Relaxed structures: P63/mmc LiO(0001) on P-3c1 Mg4Nb2O9(0001)

6 cells of LiO(0001) on 2 of Mg4Nb2O9(0001), with [01-10] along [11-20]; the film is strained by −4.3% and −4.3% in the plane and +0.0% along its normal. The learned potential PET-MAD placed the film on the substrate, for up to three pairs of terminations. DFT then relaxed up to 6 Å on each side of the interface, with the rest of the substrate held and the rest of the film rigid, and the same atoms of each slab alone.

The interface (60 Li, 24 Mg, 12 Nb and 114 O atoms), relaxed in r2SCAN+rVV10:
210
Lattice="5.1378 0 0 0 8.899 0 0 0 51.84" pbc="T T F"
Mg 5.136 2.964 6.547
Mg 2.567 7.414 6.547
O 1.679 0.129 6.895
O 4.184 1.386 6.892
O 1.841 2.925 6.896
O 4.247 4.578 6.895
O 1.615 5.835 6.892
O 4.41 7.375 6.896
Nb 2.567 4.447 7.71
Nb 5.136 8.896 7.71
Mg 2.568 1.481 8.281
Mg 5.137 5.93 8.281
O 0.744 1.305 9.208
O 3.324 3.15 9.211
O 1.064 4.442 9.209
O 3.313 5.754 9.208
O 0.755 7.6 9.211
O 3.633 8.891 9.209
Mg 5.137 2.966 10.075
Mg 2.568 7.416 10.075
Nb 0 0 10.718
Nb 2.569 4.449 10.718
O 4.391 1.55 11.53
O 1.6 3.028 11.53
O 4.285 4.321 11.53
O 1.822 5.999 11.53
O 4.169 7.477 11.53
O 1.716 8.771 11.53
Mg 2.569 1.483 12.478
Mg 0 5.933 12.478
Mg 0 2.966 12.934
Mg 2.569 7.416 12.934
O 3.422 0.128 13.883
O 0.969 1.422 13.883
O 3.316 2.9 13.883
O 0.853 4.578 13.883
O 3.538 5.871 13.883
O 0.747 7.349 13.883
Nb 0 0 14.682
Nb 2.569 4.449 14.682
Mg 2.569 1.483 15.374
Mg 0 5.933 15.374
O 1.491 0 16.191
O 4.392 1.291 16.191
O 1.823 3.158 16.191
O 4.06 4.449 16.191
O 1.823 5.741 16.191
O 4.392 7.608 16.191
Mg 0 2.966 17.008
Mg 2.569 7.416 17.008
Nb 0 0 17.7
Nb 2.569 4.449 17.7
O 0.747 1.55 18.499
O 3.538 3.028 18.499
O 0.853 4.321 18.499
O 3.316 5.999 18.499
O 0.969 7.477 18.499
O 3.422 8.771 18.499
Mg 2.569 1.483 19.448
Mg 0 5.933 19.448
Mg 0 2.966 19.904
Mg 2.569 7.416 19.904
O 1.716 0.128 20.852
O 4.169 1.422 20.852
O 1.822 2.9 20.852
O 4.285 4.578 20.852
O 1.6 5.871 20.852
O 4.391 7.349 20.852
Nb 5.111 0.004 21.663
Nb 2.575 4.435 21.733
Mg 0.018 5.934 22.117
Mg 2.575 1.468 22.347
O 3.669 8.888 23.126
O 0.754 1.314 23.151
O 3.276 3.153 23.193
O 1.046 4.541 23.214
O 3.472 5.762 23.235
O 0.747 7.493 23.208
Mg 2.607 7.41 24.123
Mg 5.109 2.97 24.17
Nb 0.108 0.1 24.653
Mg 5.086 5.973 24.665
Nb 2.559 4.345 24.827
O 1.74 5.924 25.447
O 4.304 4.37 25.461
O 4.244 7.576 25.464
O 1.722 8.747 25.54
O 4.396 1.444 25.55
O 1.536 3.04 25.55
Mg 3.246 0.113 26.841
Li 0.749 1.812 26.97
Li 0.824 7.371 27.009
Li 0.683 4.474 27.094
O 4.966 0.089 27.931
O 2.397 1.518 28.012
O 5.076 6.015 28.013
O 2.417 7.578 28.036
O 5.05 3.062 28.095
O 2.389 4.529 28.066
Li 4.086 4.545 28.641
Li 4.12 1.67 28.784
Li 1.657 3.051 28.804
Li 1.67 6.016 28.773
Li 4.125 7.388 28.757
Li 1.492 0.091 28.853
O 4.92 0.073 29.456
O 2.422 1.52 29.536
O 5.055 5.997 29.536
O 5.048 3.056 29.607
O 2.446 4.531 29.599
O 2.427 7.541 29.555
Li 3.288 0.079 30.681
Li 0.72 1.603 30.715
Li 3.32 3.095 30.703
Li 0.738 4.532 30.655
Li 3.314 5.973 30.697
Li 0.72 7.457 30.7
O 1.584 0.082 31.825
O 4.156 1.565 31.827
O 1.592 3.048 31.832
O 4.162 4.534 31.834
O 1.591 6.016 31.831
O 4.156 7.498 31.825
Li 5.014 0.083 32.593
Li 2.445 1.566 32.593
Li 5.014 3.049 32.593
Li 2.445 4.532 32.593
Li 5.014 6.015 32.593
Li 2.445 7.499 32.593
O 1.589 0.082 33.359
O 4.157 1.565 33.359
O 1.589 3.048 33.359
O 4.157 4.532 33.359
O 1.589 6.015 33.359
O 4.157 7.498 33.359
Li 3.301 0.083 34.484
Li 0.732 1.566 34.484
Li 3.301 3.049 34.484
Li 0.732 4.532 34.484
Li 3.301 6.015 34.484
Li 0.732 7.499 34.484
O 5.014 0.082 35.609
O 2.445 1.565 35.609
O 5.014 3.048 35.609
O 2.445 4.532 35.609
O 5.014 6.015 35.609
O 2.445 7.498 35.609
Li 1.589 0.083 36.375
Li 4.158 1.566 36.375
Li 1.589 3.049 36.375
Li 4.158 4.532 36.375
Li 1.589 6.015 36.375
Li 4.158 7.498 36.375
O 5.014 0.083 37.142
O 2.446 1.567 37.142
O 5.014 3.05 37.142
O 2.446 4.533 37.142
O 5.014 6.016 37.142
O 2.446 7.499 37.142
Li 3.301 0.083 38.267
Li 0.732 1.566 38.267
Li 3.301 3.049 38.267
Li 0.732 4.532 38.267
Li 3.301 6.015 38.267
Li 0.732 7.498 38.267
O 1.588 0.083 39.391
O 4.157 1.566 39.391
O 1.588 3.049 39.391
O 4.157 4.532 39.391
O 1.588 6.015 39.391
O 4.157 7.499 39.391
Li 5.014 0.083 40.158
Li 2.445 1.566 40.158
Li 5.014 3.049 40.158
Li 2.445 4.532 40.158
Li 5.014 6.015 40.158
Li 2.445 7.499 40.158
O 1.589 0.082 40.925
O 4.157 1.565 40.925
O 1.589 3.048 40.925
O 4.157 4.532 40.925
O 1.589 6.015 40.925
O 4.157 7.498 40.925
Li 3.289 0.082 42.048
Li 0.745 1.566 42.046
Li 3.289 3.048 42.048
Li 0.745 4.532 42.046
Li 3.289 6.014 42.048
Li 0.745 7.499 42.046
O 5.001 0.082 43.09
O 5.001 3.048 43.09
O 5.001 6.014 43.09
O 2.465 1.564 43.218
O 2.465 4.53 43.218
O 2.465 7.497 43.218
Li 4.231 1.566 43.862
Li 4.231 4.532 43.862
Li 4.231 7.498 43.862
Li 1.515 0.082 44.037
Li 1.515 3.049 44.037
Li 1.515 6.015 44.037
O 4.969 0.082 44.617
O 4.969 3.048 44.617
O 4.969 6.015 44.617
O 2.475 1.565 44.742
O 2.475 4.531 44.742
O 2.475 7.497 44.742
Li 3.341 0.08 45.399
Li 3.341 3.047 45.399
Li 3.341 6.013 45.399

The strained slab of P63/mmc LiO(0001) alone (60 Li and 60 O atoms), relaxed in r2SCAN+rVV10:
120
Lattice="5.1378 0 0 0 8.899 0 0 0 32" pbc="T T F"
Li 0.778 1.562 6.921
Li 0.778 4.529 6.921
Li 0.778 7.495 6.921
O 5.04 0.079 7.563
O 5.04 3.046 7.563
O 5.04 6.012 7.563
O 2.394 1.562 7.723
O 2.394 4.529 7.723
O 2.394 7.495 7.723
Li 4.08 1.562 8.29
Li 4.08 4.529 8.29
Li 4.08 7.495 8.29
Li 1.67 0.079 8.487
Li 1.67 3.046 8.487
Li 1.67 6.012 8.487
O 5.035 0.079 9.088
O 5.035 3.046 9.088
O 5.035 6.012 9.088
O 2.446 1.562 9.25
O 2.446 4.529 9.25
O 2.446 7.495 9.25
Li 3.321 0.08 10.316
Li 0.73 1.563 10.305
Li 3.321 3.046 10.316
Li 0.731 4.529 10.305
Li 3.321 6.012 10.316
Li 0.73 7.495 10.305
O 4.165 1.563 11.448
O 4.165 4.529 11.448
O 4.165 7.495 11.448
O 1.594 0.08 11.451
O 1.594 3.046 11.451
O 1.594 6.012 11.451
Li 5.019 0.08 12.213
Li 2.451 1.563 12.213
Li 5.019 3.046 12.213
Li 2.451 4.529 12.213
Li 5.019 6.012 12.213
Li 2.451 7.495 12.213
O 1.594 0.079 12.979
O 4.163 1.562 12.979
O 1.594 3.045 12.979
O 4.163 4.528 12.979
O 1.594 6.012 12.979
O 4.163 7.495 12.979
Li 3.307 0.08 14.104
Li 0.738 1.563 14.104
Li 3.307 3.046 14.104
Li 0.738 4.529 14.104
Li 3.307 6.012 14.104
Li 0.738 7.495 14.104
O 5.019 0.079 15.229
O 2.45 1.562 15.229
O 5.019 3.045 15.229
O 2.45 4.529 15.229
O 5.019 6.012 15.229
O 2.45 7.495 15.229
Li 1.594 0.08 15.995
Li 4.163 1.563 15.995
Li 1.594 3.046 15.995
Li 4.163 4.529 15.995
Li 1.594 6.012 15.995
Li 4.163 7.495 15.995
O 5.02 0.08 16.762
O 2.451 1.563 16.762
O 5.02 3.047 16.762
O 2.451 4.53 16.762
O 5.02 6.013 16.762
O 2.451 7.496 16.762
Li 3.307 0.08 17.887
Li 0.738 1.563 17.887
Li 3.307 3.046 17.887
Li 0.738 4.529 17.887
Li 3.307 6.012 17.887
Li 0.738 7.495 17.887
O 1.594 0.08 19.011
O 4.162 1.563 19.011
O 1.594 3.046 19.011
O 4.162 4.529 19.011
O 1.594 6.012 19.011
O 4.162 7.495 19.011
Li 5.019 0.08 19.778
Li 2.451 1.563 19.778
Li 5.019 3.046 19.778
Li 2.451 4.529 19.778
Li 5.019 6.012 19.778
Li 2.451 7.495 19.778
O 1.594 0.079 20.545
O 4.163 1.562 20.545
O 1.594 3.045 20.545
O 4.163 4.528 20.545
O 1.594 6.012 20.545
O 4.163 7.495 20.545
Li 3.295 0.078 21.668
Li 0.75 1.563 21.666
Li 3.295 3.045 21.668
Li 0.75 4.529 21.666
Li 3.295 6.011 21.668
Li 0.75 7.496 21.666
O 5.007 0.079 22.71
O 5.007 3.045 22.71
O 5.007 6.011 22.71
O 2.47 1.561 22.838
O 2.47 4.527 22.838
O 2.47 7.494 22.838
Li 4.236 1.562 23.482
Li 4.236 4.529 23.482
Li 4.236 7.495 23.482
Li 1.521 0.079 23.657
Li 1.521 3.046 23.657
Li 1.521 6.012 23.657
O 4.974 0.079 24.237
O 4.974 3.045 24.237
O 4.974 6.011 24.237
O 2.481 1.562 24.361
O 2.481 4.528 24.361
O 2.481 7.494 24.361
Li 3.347 0.077 25.019
Li 3.347 3.044 25.019
Li 3.347 6.01 25.019
